Relaxed surfaces of Tl2Sn2S5 (C2/c)

Miller indices refer to the conventional cell with roughly a = 11.1 Å, b = 7.7 Å, c = 11.5 Å, beta = 108.6°. A slab's termination, or an adsorbate's site, needn't be the most stable one. Unless it was free, the lattice is the bulk crystal's, which may come from another functional.

A (11-1) slab (20 S, 8 Sn and 8 Tl atoms), relaxed in r2SCAN+rVV10:
36
Lattice="6.7542 0 0 0.5908 11.7566 0 0 0 25.7316" pbc="T T F"
S 0.678 0.556 6.972
Tl 3.215 10.055 7.454
Tl 0.863 3.554 7.948
S 2.189 6.763 8.16
S 5.444 8.006 8.549
Sn 6.468 0.105 9.024
S 4.103 0.371 9.288
S 3.642 3.934 9.494
Sn 4.091 6.386 9.83
Sn 0.768 7.651 9.903
S 1.353 10.065 10.345
S 0.283 1.988 10.543
Sn 4.644 2.318 11.039
S 6.185 6.126 11.275
Tl 4.592 9.759 11.535
S 2.696 7.235 11.641
Tl 1.602 4.392 12.452
S 3.495 0.847 12.621
S 5.191 3.706 13.11
Tl 0.33 0.162 13.28
S 6.581 9.076 14.09
Tl 4.685 6.551 14.196
S 3.092 10.184 14.456
Sn 4.042 2.235 14.692
S 1.648 2.565 15.189
S 1.17 6.245 15.387
Sn 1.754 8.66 15.828
Sn 5.186 9.925 15.902
S 5.044 0.62 16.238
S 4.583 4.182 16.443
Sn 2.218 4.449 16.708
S 3.833 8.305 17.183
S 7.088 9.547 17.572
Tl 1.069 1 17.783
Tl 6.062 6.255 18.278
S 1.254 3.997 18.759

A (110) slab (20 S, 8 Sn and 8 Tl atoms), relaxed in r2SCAN+rVV10 with the first 14 atoms held:
36
Lattice="6.7542 0 0 3.002 11.1574 0 0 0 26.2197" pbc="T T F"
S 6.222 2.973 10.797
S 8.181 11.099 10.956
S 2.73 3.669 11.593
Sn 6.997 9.037 11.566
S 8.01 6.819 12.031
S 4.652 9.135 12.194
Tl 4.585 5.922 12.82
Tl 4.692 1.73 13.4
S 7.627 9.675 14.026
S 1.267 0.833 14.189
S 6.547 3.983 14.627
Sn 5.282 9.773 14.653
S 4.098 7.71 15.264
S 3.055 4.679 15.423
Tl 7.043 2.673 7.276
S 3.141 10.899 7.599
S 3.646 1.957 8.001
S 2.201 5.079 8.398
Sn 7.769 10.999 8.578
S 6.541 8.936 8.944
S 5.474 5.849 9.198
Tl 3.401 8.153 9.265
Sn 4.104 3.86 9.612
Sn 7.557 5.005 10.375
Tl 1.551 0.715 10.537
Tl 7.726 6.937 15.682
Sn 1.72 2.647 15.844
Sn 5.173 3.792 16.607
S 3.803 1.803 17.022
Tl 8.878 10.656 16.955
S 5.738 9.873 17.276
Sn 4.51 7.81 17.642
S 7.076 2.573 17.821
S 5.631 5.695 18.219
S 2.383 7.911 18.62
Tl 2.234 4.979 18.943

A (021) slab (30 S, 12 Sn and 12 Tl atoms), relaxed in r2SCAN+rVV10:
54
Lattice="11.1269 0 0 -1.919 11.6139 0 0 0 24.5374" pbc="T T F"
S 1.245 1.662 7.337
S 3.621 7.046 7.341
S 4.379 11.056 7.272
S 5.165 2.828 7.412
Tl 0.94 10.502 7.886
Sn 4.946 8.886 8.23
Sn 3.044 2.597 8.483
S 7.237 8.473 8.461
Tl 8.047 11.505 8.525
Tl -0.491 3.995 8.716
S 0.156 7.404 8.856
Sn 6.109 1.114 9.077
Tl 6.163 5.577 9.237
Sn 2.397 6.841 9.545
S 7.708 2.863 9.746
S 3.84 0.861 10.066
S 2.549 4.403 10.105
S 3.88 8.602 10.411
S -0.232 1.626 10.917
S 9.005 5.631 10.868
S -0.932 9.997 10.87
S 5.192 11.429 11.05
Sn -0.657 7.546 11.316
Tl 6.895 8.894 11.62
Sn 8.629 1.591 11.763
S 1.564 7.024 12.101
Tl 5.026 2.987 12.187
Tl 2.263 10.138 12.35
S 5.725 6.101 12.436
Sn -1.34 11.534 12.774
Tl 0.394 4.231 12.918
Sn 7.946 5.579 13.222
S 2.097 1.696 13.487
S 7.521 11.499 13.62
S 8.221 3.128 13.667
S 9.411 7.494 13.669
S 3.409 4.523 14.127
S 4.74 8.723 14.432
S 5.368 0.65 14.471
S -0.419 10.262 14.792
Sn 4.892 6.284 14.993
Tl 1.126 7.549 15.301
Sn 3.099 0.398 15.46
S 7.133 5.721 15.681
Tl 7.779 9.13 15.821
Tl 10.368 1.62 16.012
S 0.052 4.652 16.077
Sn 4.245 10.528 16.054
Sn 2.343 4.239 16.308
Tl 6.349 2.623 16.651
S 2.124 10.297 17.126
S 3.668 6.079 17.196
S 6.044 11.463 17.2
S 2.91 2.069 17.265

A (13-2) slab (50 S, 20 Sn and 20 Tl atoms), relaxed in r2SCAN+rVV10:
90
Lattice="11.7714 0 0 1.4749 17.0605 0 0 0 27.4234" pbc="T T F"
S 2.154 16.363 7.01
S 7.729 2.336 7.745
Tl 5.115 16.813 7.856
S 0.34 3.264 8.003
S 3.885 3.789 7.992
Tl 11.715 14.672 8.135
Sn 0.169 0.954 8.547
S 8.347 15.757 8.498
Sn 6.122 3.712 8.954
S 2.683 9.928 9.388
Sn 7.72 0.649 9.628
S 6.913 5.807 9.648
Sn 2.222 3.432 9.767
S 9.742 12.833 9.925
Tl 4.095 7.019 9.968
S 10.149 0.345 10.144
Tl 9.583 4.124 10.096
S 2.038 0.999 10.194
Tl 5.734 10.84 10.31
S 2.111 13.867 10.294
S 5.605 14.639 10.288
Tl 11.907 8.266 10.443
Sn 8.08 14.475 10.713
S 8.647 9.364 10.8
S 6.258 2.193 10.863
S 0.723 5.032 10.883
Sn 2.01 11.548 10.914
S 3.682 3.754 11.859
Sn 9.511 11.329 11.918
S 8.907 16.386 11.945
Sn 4.019 14.179 12.11
S 10.018 6.528 12.291
Tl 4.424 0.455 12.383
Tl 11.497 14.722 12.415
S 11.954 11 12.476
S 2.47 7.7 12.57
S 5.875 8.402 12.631
S 3.852 11.756 12.565
Tl 11.919 1.896 12.683
Tl 6.451 4.851 12.695
S 7.869 12.945 12.757
Sn 2.167 5.328 12.956
Sn 8.342 8.162 13.055
S 9.046 3.082 13.186
S 2.515 15.787 13.177
S 9.185 10.109 14.237
S 5.419 14.464 14.246
Sn 9.888 5.029 14.369
Sn 4.292 7.863 14.467
S 10.361 0.246 14.666
Tl 11.779 8.34 14.728
Tl 6.312 11.295 14.74
S 0.584 4.789 14.792
S 2.607 1.435 14.858
S 6.276 2.191 14.948
S 3.989 5.491 14.854
Tl 2.035 12.736 15.04
Tl 8.208 15.529 15.008
S 8.212 6.662 15.133
Sn 3.915 16.072 15.313
Sn 8.719 1.862 15.505
S 10.799 13.865 15.478
S 2.776 9.437 15.565
Sn 4.449 1.643 16.509
S 5.735 8.159 16.541
S 9.583 3.827 16.624
S 11.973 10.998 16.56
Sn 11.625 15.777 16.71
Tl 6.323 4.925 16.98
Tl 0.725 2.351 17.113
S 2.329 15.612 17.135
S 5.823 16.385 17.129
S 4.421 12.191 17.23
Tl 8.648 9.067 17.327
S 8.081 12.846 17.28
S 8.488 0.358 17.498
Tl 2.363 6.172 17.455
Sn 4.237 9.758 17.656
S 11.317 7.384 17.775
Sn 10.51 12.542 17.795
S 3.775 3.263 18.035
Sn 12.108 9.479 18.47
Sn 6.29 12.237 18.877
S 11.358 14.494 18.926
Tl 7.99 15.58 19.288
S 2.574 9.402 19.431
S 6.119 9.927 19.42
Tl 2.819 13.438 19.567
S 10.502 10.855 19.679
S 5.78 13.888 20.413

A (010) slab (30 S, 12 Sn and 12 Tl atoms), relaxed in r2SCAN+rVV10:
54
Lattice="11.1269 0 0 3.6445 10.9644 0 0 0 25.1465" pbc="T T F"
S 10.747 5.926 7.316
S 5.847 10.521 7.316
S 6.118 0.659 7.504
S 6.831 4.824 7.504
S 0.911 2.741 8.173
Tl 5.056 7.425 8.169
Tl 11.538 9.021 8.169
Sn 8.632 5.967 8.405
Sn 7.961 10.48 8.405
Tl 8.354 2.089 9.021
Tl 4.595 3.393 9.021
S 8.297 8.223 9.429
Sn 1.267 0.695 9.467
Sn 11.682 4.787 9.467
S 13.197 6.727 9.571
S 3.397 9.72 9.571
S 3.533 0.604 10.463
S 9.416 4.878 10.463
S 5.317 5.816 10.984
S 11.277 10.63 10.984
S 11.407 1.27 11.767
S 1.542 4.212 11.767
Sn 3.065 6.114 11.831
Sn 13.529 10.333 11.831
Tl 10.498 7.594 11.877
Tl 6.095 8.853 11.877
S 6.475 2.741 12.042
S 2.733 8.223 13.105
Sn 6.806 0.632 13.315
Tl 3.113 2.112 13.27
Tl 9.837 3.371 13.27
Sn 6.143 4.85 13.315
S 7.666 6.752 13.38
S 8.928 9.694 13.38
S 9.058 0.334 14.162
S 3.891 5.148 14.162
S 10.919 6.086 14.684
S 5.675 10.36 14.684
S 5.811 1.244 15.575
S 7.138 4.238 15.575
S 0.911 2.741 15.717
Sn 8.652 6.177 15.679
Sn 7.941 10.269 15.679
Tl 4.613 7.571 16.125
Tl 11.981 8.875 16.125
Sn 1.247 0.485 16.742
Sn 11.703 4.997 16.742
Tl 8.797 1.943 16.977
Tl 4.152 3.539 16.977
S 8.297 8.223 16.973
S 2.377 6.141 17.642
S 14.217 10.306 17.642
S 3.361 0.444 17.831
S 9.588 5.039 17.831

A (10-1) slab (30 S, 12 Sn and 12 Tl atoms), relaxed in r2SCAN+rVV10:
54
Lattice="7.6594 0 0 0 13.2742 0 0 0 26.4104" pbc="T T F"
S 4.606 6.438 6.841
S 6.883 13.075 6.841
Tl 6.253 2.857 7.296
Tl 5.236 9.494 7.296
S 3.037 1.707 7.583
S 0.793 8.344 7.583
Sn 1.097 0.244 8.114
Sn 2.733 6.881 8.114
S 1.295 5.09 8.968
S 2.534 11.727 8.968
Sn 2.539 3.06 9.57
Sn 1.291 9.697 9.57
Tl 5.172 0.094 9.785
S 0.258 1.823 9.773
Tl 6.317 6.731 9.785
S 3.572 8.46 9.773
S 4.859 4.064 9.894
S 6.63 10.701 9.894
S 2.888 2.179 11.83
S 0.942 8.816 11.83
Tl 2.558 6.235 11.979
Tl 1.272 12.872 11.979
Sn 5.116 3.307 12.263
S 7.243 4.755 12.294
Sn 6.373 9.945 12.263
S 4.246 11.392 12.294
S 6.394 1.386 13.205
S 5.095 8.023 13.205
S 4.246 4.653 14.116
Sn 6.373 6.101 14.147
S 7.243 11.29 14.116
Sn 5.116 12.738 14.147
Tl 1.272 3.173 14.431
Tl 2.558 9.81 14.431
S 2.888 0.592 14.581
S 0.942 7.229 14.581
S 6.63 5.344 16.516
S 4.859 11.982 16.516
S 0.258 0.948 16.637
Tl 5.172 2.677 16.626
S 3.572 7.585 16.637
Tl 6.317 9.314 16.626
Sn 1.291 6.348 16.84
Sn 2.539 12.985 16.84
S 2.534 4.318 17.443
S 1.295 10.955 17.443
Sn 1.097 2.527 18.297
Sn 2.733 9.164 18.297
S 3.037 1.064 18.827
S 0.793 7.701 18.827
Tl 5.236 6.552 19.114
Tl 6.253 13.189 19.114
S 6.883 2.97 19.57
S 4.606 9.607 19.57
